Relaxed structures from a DFT study of SiH3SiHSiH3 adsorbed on Si-terminated CoSi2(111)

They can include metastable forms and reference structures, such as a clean host or a free molecule. Learned potentials proposed many of the starting structures, and made any amorphous part.

A slab (Co36H7Si75), relaxed in rev-vdW-DF2 with the first 54 atoms held:
118
Lattice="11.3475 0 0 -5.6737 9.8272 0 0 0 27.5" pbc="T T F"
Si 0 2.184 6
Si 3.783 2.184 6
Si 7.565 2.184 6
Si -1.891 5.46 6
Si 1.891 5.46 6
Si 5.674 5.46 6
Si -3.782 8.735 6
Si 0 8.735 6
Si 3.783 8.735 6
Co 1.891 1.092 6.772
Co 5.674 1.092 6.772
Co 9.456 1.092 6.772
Co 0 4.368 6.772
Co 3.783 4.368 6.772
Co 7.565 4.368 6.772
Co -1.891 7.643 6.772
Co 1.891 7.643 6.772
Co 5.674 7.643 6.772
Si 0 0 7.544
Si 3.783 0 7.544
Si 7.565 0 7.544
Si -1.891 3.276 7.544
Si 1.891 3.276 7.544
Si 5.674 3.276 7.544
Si -3.783 6.552 7.544
Si 0 6.552 7.544
Si 3.783 6.552 7.544
Si 1.891 1.092 9.088
Si 5.674 1.092 9.088
Si 9.456 1.092 9.088
Si 0 4.368 9.088
Si 3.783 4.368 9.088
Si 7.565 4.368 9.088
Si -1.891 7.643 9.088
Si 1.891 7.643 9.088
Si 5.674 7.643 9.088
Co 0 0 9.861
Co 3.783 0 9.861
Co 7.565 0 9.861
Co -1.891 3.276 9.861
Co 1.891 3.276 9.861
Co 5.674 3.276 9.861
Co -3.783 6.552 9.861
Co 0 6.552 9.861
Co 3.783 6.552 9.861
Si 0 2.184 10.633
Si 3.783 2.184 10.633
Si 7.565 2.184 10.633
Si -1.891 5.46 10.633
Si 1.891 5.46 10.633
Si 5.674 5.46 10.633
Si -3.782 8.735 10.633
Si 0 8.735 10.633
Si 3.783 8.735 10.633
Si -1.873 3.262 12.181
Si 1.895 3.252 12.194
Si 5.712 3.258 12.198
Si -3.764 6.537 12.184
Si 0.026 6.542 12.182
Si 3.806 6.565 12.197
Si -5.653 9.817 12.184
Si -1.873 9.814 12.186
Si 1.919 9.818 12.189
Co 3.806 2.171 12.929
Co -1.869 5.449 12.917
Co 1.915 5.448 12.924
Co 5.691 5.451 12.931
Co -3.771 8.718 12.929
Co 0.022 8.727 12.926
Co -0.01 2.161 12.97
Co 7.607 2.162 12.969
Co 3.809 8.757 12.981
Si 1.905 1.08 13.695
Si 5.693 1.083 13.717
Si 0.013 4.364 13.702
Si 3.799 4.359 13.706
Si 7.584 4.365 13.707
Si -1.875 7.636 13.694
Si 1.907 7.636 13.706
Si 5.691 7.633 13.733
Si 9.469 1.088 13.809
Si 3.79 2.173 15.238
Si 1.886 5.445 15.229
Si -1.868 5.486 15.203
Si 5.688 5.452 15.239
Si -3.739 8.706 15.22
Si -0.001 8.718 15.226
Si -0.014 2.206 15.28
Si 7.599 2.166 15.279
Si 3.805 8.751 15.289
Co 1.892 1.083 15.989
Co 5.684 1.092 16.028
Co 0.002 4.371 16.015
Co 3.791 4.358 16.015
Co 7.579 4.362 16.008
Co -1.879 7.641 16.012
Co 1.911 7.637 16.007
Co 5.702 7.616 16.096
Co 9.454 1.074 16.378
Si 3.757 6.511 16.643
Si -5.598 9.812 16.609
Si 3.787 -0.001 16.692
Si 1.9 3.273 16.688
Si 5.674 3.28 16.681
Si -1.888 3.407 16.71
Si -3.732 6.518 16.685
Si 0.013 6.557 16.704
Si 1.801 9.766 16.699
H 9.191 1.939 17.662
Si 5.682 8.022 18.391
Si 9.948 0.261 18.585
H -4.346 8.366 19.038
H 3.03 9.585 19.265
H 10.585 1.268 19.491
H 3.121 6.556 19.698
H 5.175 5.254 19.913
Si 4.588 6.628 19.958
H 4.82 7.224 21.311

A slab (Co36H7Si75), relaxed in rev-vdW-DF2 with the first 54 atoms held:
118
Lattice="11.3475 0 0 -5.6737 9.8272 0 0 0 27.5" pbc="T T F"
Si 0 2.184 6
Si 3.783 2.184 6
Si 7.565 2.184 6
Si -1.891 5.46 6
Si 1.891 5.46 6
Si 5.674 5.46 6
Si -3.782 8.735 6
Si 0 8.735 6
Si 3.783 8.735 6
Co 1.891 1.092 6.772
Co 5.674 1.092 6.772
Co 9.456 1.092 6.772
Co 0 4.368 6.772
Co 3.783 4.368 6.772
Co 7.565 4.368 6.772
Co -1.891 7.643 6.772
Co 1.891 7.643 6.772
Co 5.674 7.643 6.772
Si 0 0 7.544
Si 3.783 0 7.544
Si 7.565 0 7.544
Si -1.891 3.276 7.544
Si 1.891 3.276 7.544
Si 5.674 3.276 7.544
Si -3.783 6.552 7.544
Si 0 6.552 7.544
Si 3.783 6.552 7.544
Si 1.891 1.092 9.088
Si 5.674 1.092 9.088
Si 9.456 1.092 9.088
Si 0 4.368 9.088
Si 3.783 4.368 9.088
Si 7.565 4.368 9.088
Si -1.891 7.643 9.088
Si 1.891 7.643 9.088
Si 5.674 7.643 9.088
Co 0 0 9.861
Co 3.783 0 9.861
Co 7.565 0 9.861
Co -1.891 3.276 9.861
Co 1.891 3.276 9.861
Co 5.674 3.276 9.861
Co -3.783 6.552 9.861
Co 0 6.552 9.861
Co 3.783 6.552 9.861
Si 0 2.184 10.633
Si 3.783 2.184 10.633
Si 7.565 2.184 10.633
Si -1.891 5.46 10.633
Si 1.891 5.46 10.633
Si 5.674 5.46 10.633
Si -3.782 8.735 10.633
Si 0 8.735 10.633
Si 3.783 8.735 10.633
Si -1.857 3.258 12.193
Si 1.923 3.256 12.191
Si 5.707 3.257 12.19
Si -3.74 6.53 12.197
Si 0.033 6.53 12.193
Si 3.81 6.527 12.196
Si -5.639 9.815 12.196
Si -1.858 9.807 12.19
Si 1.924 9.807 12.189
Co 0.03 2.177 12.947
Co 3.813 2.164 12.928
Co 7.595 2.165 12.93
Co 1.912 5.436 12.946
Co 5.708 5.442 12.932
Co -3.75 8.719 12.937
Co 0.031 8.717 12.931
Co 3.813 8.716 12.933
Co -1.852 5.438 12.95
Si 1.917 1.081 13.715
Si 5.7 1.077 13.706
Si 9.481 1.078 13.71
Si 3.808 4.351 13.705
Si 7.593 4.35 13.715
Si -1.863 7.629 13.718
Si 1.915 7.627 13.713
Si 5.7 7.629 13.711
Si 0.025 4.352 13.761
Si 3.826 2.158 15.236
Si 7.577 2.161 15.239
Si 5.702 5.442 15.247
Si 0.026 8.732 15.242
Si 3.806 8.724 15.25
Si 0.024 2.176 15.263
Si -1.853 5.438 15.269
Si 1.909 5.437 15.263
Si -3.751 8.727 15.254
Co 1.916 1.086 16.021
Co 5.698 1.076 16.014
Co 9.48 1.081 16.012
Co 3.808 4.352 16.003
Co 7.592 4.353 16.019
Co -1.865 7.625 16.024
Co 1.915 7.625 16.015
Co 5.699 7.633 16.014
Co 0.025 4.351 16.147
Si 1.955 3.249 16.683
Si 9.436 3.239 16.685
Si 5.691 3.263 16.703
Si -3.773 6.545 16.69
Si 3.809 6.542 16.678
Si 0.024 6.585 16.685
Si -5.655 9.816 16.696
Si -1.871 9.817 16.712
Si 1.911 9.814 16.707
Si 0.166 4.141 18.515
H -0.192 2.749 18.99
H -2.549 5.781 19.306
H 2.858 5.771 19.346
H 3.182 3.371 19.626
Si 2.196 4.488 19.735
Si -1.176 5.568 19.859
H -0.505 6.896 20.012
H 1.761 4.592 21.166
H -1.284 4.924 21.204

A slab (Co36H7Si75), relaxed in rev-vdW-DF2 with the first 54 atoms held:
118
Lattice="11.3475 0 0 -5.6737 9.8272 0 0 0 27.5" pbc="T T F"
Si 0 2.184 6
Si 3.783 2.184 6
Si 7.565 2.184 6
Si -1.891 5.46 6
Si 1.891 5.46 6
Si 5.674 5.46 6
Si -3.782 8.735 6
Si 0 8.735 6
Si 3.783 8.735 6
Co 1.891 1.092 6.772
Co 5.674 1.092 6.772
Co 9.456 1.092 6.772
Co 0 4.368 6.772
Co 3.783 4.368 6.772
Co 7.565 4.368 6.772
Co -1.891 7.643 6.772
Co 1.891 7.643 6.772
Co 5.674 7.643 6.772
Si 0 0 7.544
Si 3.783 0 7.544
Si 7.565 0 7.544
Si -1.891 3.276 7.544
Si 1.891 3.276 7.544
Si 5.674 3.276 7.544
Si -3.783 6.552 7.544
Si 0 6.552 7.544
Si 3.783 6.552 7.544
Si 1.891 1.092 9.088
Si 5.674 1.092 9.088
Si 9.456 1.092 9.088
Si 0 4.368 9.088
Si 3.783 4.368 9.088
Si 7.565 4.368 9.088
Si -1.891 7.643 9.088
Si 1.891 7.643 9.088
Si 5.674 7.643 9.088
Co 0 0 9.861
Co 3.783 0 9.861
Co 7.565 0 9.861
Co -1.891 3.276 9.861
Co 1.891 3.276 9.861
Co 5.674 3.276 9.861
Co -3.783 6.552 9.861
Co 0 6.552 9.861
Co 3.783 6.552 9.861
Si 0 2.184 10.633
Si 3.783 2.184 10.633
Si 7.565 2.184 10.633
Si -1.891 5.46 10.633
Si 1.891 5.46 10.633
Si 5.674 5.46 10.633
Si -3.782 8.735 10.633
Si 0 8.735 10.633
Si 3.783 8.735 10.633
Si 3.806 -0.001 12.189
Si 1.93 3.257 12.197
Si 5.696 3.261 12.184
Si 9.459 3.254 12.194
Si -3.762 6.539 12.187
Si 3.8 6.538 12.184
Si 0.022 6.562 12.197
Si -5.648 9.819 12.182
Si 1.91 9.814 12.18
Co 0.021 2.174 12.925
Co 1.91 5.448 12.931
Co 5.687 5.445 12.929
Co -1.869 5.45 12.93
Co -3.758 8.727 12.926
Co 3.804 8.726 12.916
Co 3.829 2.169 12.981
Co 7.56 2.153 12.967
Co 0.018 8.756 12.969
Si 1.908 1.085 13.712
Si 9.474 1.079 13.704
Si 0.017 4.358 13.707
Si 3.795 4.366 13.731
Si 7.577 4.357 13.696
Si -1.876 7.638 13.716
Si 1.911 7.638 13.706
Si 5.69 7.638 13.694
Si 5.689 1.085 13.809
Si -0.005 2.17 15.229
Si -1.885 5.452 15.239
Si 1.9 5.457 15.24
Si 5.678 5.498 15.22
Si -3.789 8.73 15.228
Si 3.825 8.726 15.202
Si 7.586 2.149 15.277
Si 3.813 2.181 15.289
Si 0.011 8.758 15.28
Co 1.904 1.101 16.018
Co 9.465 1.08 16.016
Co 0.003 4.364 16.017
Co 7.564 4.362 15.991
Co -1.877 7.639 16.025
Co 1.9 7.645 16.006
Co 5.684 7.643 16.013
Co 3.783 4.394 16.094
Co 5.667 1.087 16.376
Si 5.703 3.339 16.599
Si 0.012 0.001 16.707
Si -1.886 3.277 16.692
Si 1.85 3.268 16.66
Si 0.01 6.542 16.684
Si -3.772 6.552 16.68
Si 3.783 6.602 16.684
Si -1.98 9.771 16.701
Si 2.009 9.753 16.709
H 6.28 0.431 17.66
Si 4.067 4.143 18.395
Si 5.239 1.932 18.59
H 2.812 3.771 19.16
H 4.234 1.08 19.311
H 6.461 2.027 19.45
H 6.581 5.894 19.427
Si 5.186 5.605 19.872
H 4.44 6.891 20.03
H 5.23 4.909 21.196

A slab (Co36H7Si75), relaxed in rev-vdW-DF2 with the first 54 atoms held:
118
Lattice="11.3475 0 0 -5.6737 9.8272 0 0 0 27.5" pbc="T T F"
Si 0 2.184 6
Si 3.783 2.184 6
Si 7.565 2.184 6
Si -1.891 5.46 6
Si 1.891 5.46 6
Si 5.674 5.46 6
Si -3.782 8.735 6
Si 0 8.735 6
Si 3.783 8.735 6
Co 1.891 1.092 6.772
Co 5.674 1.092 6.772
Co 9.456 1.092 6.772
Co 0 4.368 6.772
Co 3.783 4.368 6.772
Co 7.565 4.368 6.772
Co -1.891 7.643 6.772
Co 1.891 7.643 6.772
Co 5.674 7.643 6.772
Si 0 0 7.544
Si 3.783 0 7.544
Si 7.565 0 7.544
Si -1.891 3.276 7.544
Si 1.891 3.276 7.544
Si 5.674 3.276 7.544
Si -3.783 6.552 7.544
Si 0 6.552 7.544
Si 3.783 6.552 7.544
Si 1.891 1.092 9.088
Si 5.674 1.092 9.088
Si 9.456 1.092 9.088
Si 0 4.368 9.088
Si 3.783 4.368 9.088
Si 7.565 4.368 9.088
Si -1.891 7.643 9.088
Si 1.891 7.643 9.088
Si 5.674 7.643 9.088
Co 0 0 9.861
Co 3.783 0 9.861
Co 7.565 0 9.861
Co -1.891 3.276 9.861
Co 1.891 3.276 9.861
Co 5.674 3.276 9.861
Co -3.783 6.552 9.861
Co 0 6.552 9.861
Co 3.783 6.552 9.861
Si 0 2.184 10.633
Si 3.783 2.184 10.633
Si 7.565 2.184 10.633
Si -1.891 5.46 10.633
Si 1.891 5.46 10.633
Si 5.674 5.46 10.633
Si -3.782 8.735 10.633
Si 0 8.735 10.633
Si 3.783 8.735 10.633
Si -1.858 3.256 12.189
Si 1.925 3.264 12.195
Si 5.707 3.256 12.189
Si -3.749 6.532 12.19
Si 0.035 6.534 12.192
Si 3.815 6.533 12.192
Si -5.648 9.802 12.196
Si -1.851 9.803 12.197
Si 1.923 9.806 12.193
Co 0.03 2.165 12.933
Co 3.814 2.165 12.934
Co 7.596 2.167 12.931
Co -1.861 5.442 12.93
Co 5.705 5.442 12.929
Co 1.921 5.454 12.946
Co -3.751 8.716 12.934
Co 3.802 8.712 12.949
Co 0.039 8.712 12.951
Si 1.916 1.077 13.71
Si 5.702 1.077 13.713
Si 9.479 1.076 13.713
Si 0.025 4.355 13.71
Si 3.809 4.355 13.71
Si 7.59 4.353 13.705
Si -1.864 7.627 13.714
Si 5.697 7.628 13.713
Si 1.917 7.628 13.764
Si 0.022 2.174 15.249
Si 3.813 2.173 15.25
Si 7.591 2.181 15.242
Si -1.882 5.437 15.238
Si 5.716 5.437 15.237
Si -3.756 8.718 15.249
Si 1.917 5.451 15.26
Si 0.039 8.714 15.27
Si 3.794 8.714 15.269
Co 1.915 1.083 16.012
Co 5.701 1.076 16.016
Co 9.477 1.076 16.015
Co 0.023 4.358 16.012
Co 3.808 4.358 16.012
Co 7.589 4.354 16.013
Co -1.864 7.631 16.018
Co 5.695 7.631 16.016
Co 1.915 7.622 16.153
Si 7.585 0.03 16.696
Si -1.873 3.265 16.706
Si 1.91 3.266 16.693
Si 5.693 3.267 16.706
Si -3.765 6.54 16.704
Si -0.022 6.515 16.681
Si 3.845 6.516 16.68
Si -5.647 9.823 16.68
Si -1.881 9.823 16.685
Si 1.91 7.322 18.532
H 1.91 5.847 18.886
H -0.52 9.362 19.308
H 4.346 9.358 19.296
H -1.041 7.043 19.82
H 4.857 7.041 19.829
Si 0.042 8.072 19.814
Si 3.778 8.075 19.812
H 0.513 8.277 21.219
H 3.307 8.293 21.215

A slab (Co36H7Si75), relaxed in rev-vdW-DF2 with the first 54 atoms held:
118
Lattice="11.3475 0 0 -5.6737 9.8272 0 0 0 27.5" pbc="T T F"
Si 0 2.184 6
Si 3.783 2.184 6
Si 7.565 2.184 6
Si -1.891 5.46 6
Si 1.891 5.46 6
Si 5.674 5.46 6
Si -3.782 8.735 6
Si 0 8.735 6
Si 3.783 8.735 6
Co 1.891 1.092 6.772
Co 5.674 1.092 6.772
Co 9.456 1.092 6.772
Co 0 4.368 6.772
Co 3.783 4.368 6.772
Co 7.565 4.368 6.772
Co -1.891 7.643 6.772
Co 1.891 7.643 6.772
Co 5.674 7.643 6.772
Si 0 0 7.544
Si 3.783 0 7.544
Si 7.565 0 7.544
Si -1.891 3.276 7.544
Si 1.891 3.276 7.544
Si 5.674 3.276 7.544
Si -3.783 6.552 7.544
Si 0 6.552 7.544
Si 3.783 6.552 7.544
Si 1.891 1.092 9.088
Si 5.674 1.092 9.088
Si 9.456 1.092 9.088
Si 0 4.368 9.088
Si 3.783 4.368 9.088
Si 7.565 4.368 9.088
Si -1.891 7.643 9.088
Si 1.891 7.643 9.088
Si 5.674 7.643 9.088
Co 0 0 9.861
Co 3.783 0 9.861
Co 7.565 0 9.861
Co -1.891 3.276 9.861
Co 1.891 3.276 9.861
Co 5.674 3.276 9.861
Co -3.783 6.552 9.861
Co 0 6.552 9.861
Co 3.783 6.552 9.861
Si 0 2.184 10.633
Si 3.783 2.184 10.633
Si 7.565 2.184 10.633
Si -1.891 5.46 10.633
Si 1.891 5.46 10.633
Si 5.674 5.46 10.633
Si -3.782 8.735 10.633
Si 0 8.735 10.633
Si 3.783 8.735 10.633
Si -1.852 3.251 12.197
Si 1.923 3.255 12.193
Si 5.701 3.252 12.196
Si -3.748 6.54 12.196
Si 0.033 6.532 12.189
Si 3.817 6.534 12.189
Si -5.64 9.81 12.193
Si -1.858 9.81 12.191
Si 1.925 9.809 12.19
Co 0.038 2.161 12.95
Co 3.803 2.162 12.947
Co 7.596 2.164 12.937
Co -1.859 5.439 12.932
Co 1.922 5.444 12.929
Co 5.705 5.443 12.933
Co -3.752 8.73 12.946
Co 0.032 8.719 12.928
Co 3.813 8.718 12.931
Si 5.696 1.076 13.715
Si 9.483 1.076 13.718
Si 0.029 4.353 13.714
Si 3.806 4.354 13.71
Si 7.59 4.352 13.711
Si -1.865 7.63 13.706
Si 1.917 7.629 13.706
Si 5.699 7.631 13.713
Si 1.917 1.078 13.76
Si -1.862 5.445 15.247
Si 5.694 5.446 15.25
Si 1.917 5.462 15.238
Si 0.044 8.711 15.237
Si 3.798 8.715 15.242
Si 0.037 2.163 15.269
Si 3.801 2.168 15.262
Si 7.587 2.162 15.254
Si -3.754 8.732 15.263
Co 5.691 1.075 16.021
Co 9.485 1.079 16.024
Co 0.026 4.353 16.019
Co 3.804 4.354 16.012
Co 7.586 4.352 16.015
Co -1.866 7.63 16.004
Co 1.917 7.631 16.014
Co 5.701 7.633 16.015
Co 1.918 1.08 16.146
Si -1.881 3.272 16.69
Si 1.912 3.313 16.685
Si 5.692 3.266 16.696
Si -3.762 6.534 16.679
Si 0.019 6.543 16.703
Si 3.803 6.542 16.707
Si -1.837 9.786 16.683
Si 1.909 9.815 16.711
Si 5.657 9.791 16.686
Si 2.167 1.07 18.513
H 3.203 2.068 18.983
H -0.604 2.616 19.303
H -3.595 7.753 19.345
H -1.352 8.659 19.635
Si -2.811 8.964 19.738
Si 0.266 1.536 19.861
H 10.796 0.295 20.028
H 0.777 1.962 21.201
H -3.124 9.288 21.168

A slab (Co36H7Si75), relaxed in rev-vdW-DF2 with the first 54 atoms held:
118
Lattice="11.3475 0 0 -5.6737 9.8272 0 0 0 27.5" pbc="T T F"
Si 0 2.184 6
Si 3.783 2.184 6
Si 7.565 2.184 6
Si -1.891 5.46 6
Si 1.891 5.46 6
Si 5.674 5.46 6
Si -3.782 8.735 6
Si 0 8.735 6
Si 3.783 8.735 6
Co 1.891 1.092 6.772
Co 5.674 1.092 6.772
Co 9.456 1.092 6.772
Co 0 4.368 6.772
Co 3.783 4.368 6.772
Co 7.565 4.368 6.772
Co -1.891 7.643 6.772
Co 1.891 7.643 6.772
Co 5.674 7.643 6.772
Si 0 0 7.544
Si 3.783 0 7.544
Si 7.565 0 7.544
Si -1.891 3.276 7.544
Si 1.891 3.276 7.544
Si 5.674 3.276 7.544
Si -3.783 6.552 7.544
Si 0 6.552 7.544
Si 3.783 6.552 7.544
Si 1.891 1.092 9.088
Si 5.674 1.092 9.088
Si 9.456 1.092 9.088
Si 0 4.368 9.088
Si 3.783 4.368 9.088
Si 7.565 4.368 9.088
Si -1.891 7.643 9.088
Si 1.891 7.643 9.088
Si 5.674 7.643 9.088
Co 0 0 9.861
Co 3.783 0 9.861
Co 7.565 0 9.861
Co -1.891 3.276 9.861
Co 1.891 3.276 9.861
Co 5.674 3.276 9.861
Co -3.783 6.552 9.861
Co 0 6.552 9.861
Co 3.783 6.552 9.861
Si 0 2.184 10.633
Si 3.783 2.184 10.633
Si 7.565 2.184 10.633
Si -1.891 5.46 10.633
Si 1.891 5.46 10.633
Si 5.674 5.46 10.633
Si -3.782 8.735 10.633
Si 0 8.735 10.633
Si 3.783 8.735 10.633
Si 7.586 0.011 12.195
Si -1.877 3.261 12.187
Si 1.915 3.264 12.186
Si 5.695 3.268 12.183
Si -3.761 6.536 12.179
Si 0.003 6.53 12.196
Si 3.819 6.53 12.194
Si -5.656 9.815 12.182
Si -1.867 9.814 12.183
Co 0.019 2.174 12.925
Co 3.809 2.169 12.931
Co 1.909 5.448 12.93
Co -3.763 8.723 12.918
Co 0.022 8.726 12.929
Co 3.802 8.724 12.925
Co 7.575 2.203 12.98
Co -1.897 5.433 12.967
Co 5.719 5.439 12.972
Si 1.905 1.082 13.697
Si 5.687 1.079 13.731
Si 9.473 1.085 13.707
Si 0.014 4.357 13.715
Si 3.801 4.356 13.7
Si -1.878 7.637 13.706
Si 1.908 7.635 13.706
Si 5.692 7.641 13.707
Si 7.58 4.362 13.808
Si 0.024 2.164 15.225
Si 3.759 2.154 15.223
Si 1.906 5.449 15.239
Si 0.008 8.727 15.238
Si 3.811 8.72 15.23
Si -3.783 8.76 15.204
Si 7.562 2.199 15.289
Si -1.904 5.44 15.28
Si 5.705 5.48 15.28
Co 1.898 1.088 16.015
Co 9.455 1.086 16.006
Co 0.011 4.366 16.024
Co 3.798 4.358 15.995
Co -1.885 7.635 16.006
Co 1.903 7.633 16.015
Co 5.691 7.645 16.02
Co 5.662 1.063 16.094
Co 7.583 4.35 16.372
Si 5.613 3.258 16.607
Si 1.93 9.787 16.639
Si -0.001 0.005 16.707
Si -1.789 3.217 16.694
Si 1.897 3.272 16.695
Si 3.786 6.55 16.696
Si 0.01 6.554 16.677
Si -3.767 6.682 16.709
Si -1.927 9.791 16.686
H 7.829 5.213 17.659
Si 5.69 1.469 18.39
Si 7.089 3.54 18.582
H 4.374 1.809 19.047
H 8.339 3.053 19.261
H 6.442 4.542 19.486
H 8.261 0.004 19.69
H 0.532 8.532 19.922
Si 6.795 0.079 19.955
H 6.57 0.683 21.305
